Relaxed structures: Pm-3m RuAl(110) on F-43m TiPtSn(110)

2 cells of RuAl(110) on 1 of TiPtSn(110), with [1-10] along [1-10]; the film is strained by +3.7% and +3.7% in the plane and −2.5% along its normal. The learned potential PET-MAD placed the film on the substrate, for up to three pairs of terminations. DFT then relaxed up to 6 Å on each side of the interface, with the rest of the substrate held and the rest of the film rigid, and the same atoms of each slab alone.

The interface (12 Al, 11 Pt, 12 Ru, 11 Sn and 11 Ti atoms), relaxed in r2SCAN+rVV10:
57
Lattice="4.3688 0 0 0 6.1785 0 0 0 48" pbc="T T F"
Sn 0.004 2.91 6.835
Pt 2.188 4.555 7.193
Ti 0.003 6.031 7.191
Pt 4.367 1.533 9.231
Ti 2.186 3.078 9.189
Sn 2.184 0.023 9.266
Sn 0 3.086 11.402
Pt 2.183 4.632 11.409
Ti 0.001 6.177 11.423
Sn 2.184 0 13.583
Pt 0 1.545 13.583
Ti 2.184 3.089 13.583
Ti 0 0 15.768
Sn 0 3.089 15.768
Pt 2.184 4.634 15.768
Sn 2.184 0 17.952
Pt 0 1.545 17.952
Ti 2.184 3.089 17.952
Ti 0 0 20.136
Sn 0 3.089 20.136
Pt 2.184 4.634 20.136
Sn 2.184 0 22.321
Pt 0 1.545 22.321
Ti 2.184 3.089 22.321
Sn 4.368 3.104 24.48
Pt 2.184 4.638 24.509
Ti 4.368 6.178 24.509
Pt 4.368 1.534 26.624
Ti 2.183 3.064 26.656
Sn 2.183 6.154 26.727
Sn 4.367 3.017 28.802
Pt 2.183 4.609 28.909
Ti 4.367 0.066 28.998
Ru 4.367 1.44 31.003
Al 2.183 3.035 31.012
Ru 4.367 4.581 30.964
Al 2.183 6.127 30.979
Ru 2.182 1.469 32.997
Ru 2.182 4.57 33.029
Al 4.367 3.066 33.081
Al 4.367 6.057 33.077
Ru 4.366 1.481 35.075
Al 2.182 3.018 35.076
Ru 4.366 4.569 35.118
Al 2.182 6.12 35.077
Ru 2.182 1.481 37.145
Al 4.365 3.025 37.126
Ru 2.182 4.571 37.145
Al 4.365 6.115 37.126
Ru 4.367 1.481 39.157
Al 2.181 3.025 39.191
Ru 4.367 4.571 39.157
Al 2.181 6.115 39.191
Ru 2.182 1.483 41.185
Al 4.366 3.027 41.168
Ru 2.182 4.572 41.185
Al 4.366 6.117 41.168

The strained slab of Pm-3m RuAl(110) alone (12 Al and 12 Ru atoms), relaxed in r2SCAN+rVV10:
24
Lattice="4.3688 0 0 0 6.1785 0 0 0 24" pbc="T T F"
Ru 4.365 1.468 6.898
Al 2.181 3.014 6.923
Ru 4.365 4.559 6.898
Al 2.181 6.103 6.924
Ru 2.179 1.469 8.945
Al 4.364 3.014 8.915
Ru 2.179 4.558 8.945
Al 4.364 6.103 8.916
Ru 4.364 1.469 10.972
Al 2.179 3.014 10.978
Ru 4.364 4.558 10.972
Al 2.179 6.103 10.978
Ru 2.179 1.469 13.031
Al 4.362 3.013 13.012
Ru 2.179 4.558 13.031
Al 4.362 6.103 13.012
Ru 4.363 1.469 15.042
Ru 4.363 4.559 15.042
Al 2.177 3.013 15.076
Al 2.177 6.103 15.076
Ru 2.178 1.471 17.071
Al 4.362 3.015 17.053
Ru 2.178 4.56 17.071
Al 4.362 6.104 17.053
